Relaxed crystal structures

KFeF4 (Cmcm), relaxed in r2SCAN+rVV10:
{"group": "Cmcm", "cell": {"a": 3.929, "b": 11.908, "c": 7.638}, "sites": [["K", "4c", 0, 0.2722, 0.25], ["Fe", "4a", 0, 0, 0], ["F", "4b", 0.5, 0, 0], ["F", "4c", 0, 0.038, 0.25], ["F", "8f", 0, 0.1539, -0.0509]]}

KNiF4 (Pbam), relaxed in r2SCAN+rVV10:
{"group": "Pbam", "cell": {"a": 5.095, "b": 5.175, "c": 6.011}, "sites": [["K", "2d", 0, 0.5, 0.5], ["Ni", "2a", 0, 0, 0], ["F", "4g", 0.3135, 0.1692, 0], ["F", "4e", 0, 0, 0.2986]]}

NaNiF4 (P21/c), relaxed in r2SCAN+rVV10:
{"group": "P2_1/c", "cell": {"a": 5.635, "b": 4.77, "c": 5.415, "beta": 106.84}, "sites": [["Na", "2d", 0.5, 0.5, 0], ["Ni", "2a", 0, 0, 0], ["F", "4e", -0.1042, 0.2067, -0.339], ["F", "4e", 0.3102, 0.1289, 0.093]]}

NaNiF4 (P21/c), relaxed in r2SCAN+rVV10:
{"group": "P2_1/c", "cell": {"a": 5.682, "b": 4.884, "c": 5.289, "beta": 108.12}, "sites": [["Na", "2a", 0, 0, 0], ["Ni", "2d", 0.5, 0, 0.5], ["F", "4e", 0.1914, 0.1264, 0.4244], ["F", "4e", 0.3953, 0.6853, 0.6816]]}

KFeF4 (P21/c), relaxed in r2SCAN+rVV10:
{"group": "P2_1/c", "cell": {"a": 6.111, "b": 5.336, "c": 5.157, "beta": 89.93}, "sites": [["K", "2d", 0.5, 0.5, 0], ["Fe", "2a", 0, 0, 0], ["F", "4e", -0.0707, 0.1847, -0.317], ["F", "4e", 0.2955, 0.084, -0.0314]]}

CuMnF4 (P-1), relaxed in r2SCAN+rVV10:
{"group": "P-1", "cell": {"a": 6.6, "b": 6.647, "c": 3.283, "alpha": 92.92, "beta": 91.92, "gamma": 89.66}, "sites": [["Cu", "1a", 0, 0, 0], ["Cu", "1g", 0, 0.5, 0.5], ["Mn", "1e", 0.5, 0.5, 0], ["Mn", "1f", 0.5, 0, 0.5], ["F", "2i", 0.2952, 0.0029, -0.0069], ["F", "2i", 0.0032, 0.2028, 0.4404], ["F", "2i", 0.1978, 0.4937, -0.062], ["F", "2i", 0.507, 0.3025, 0.4886]]}
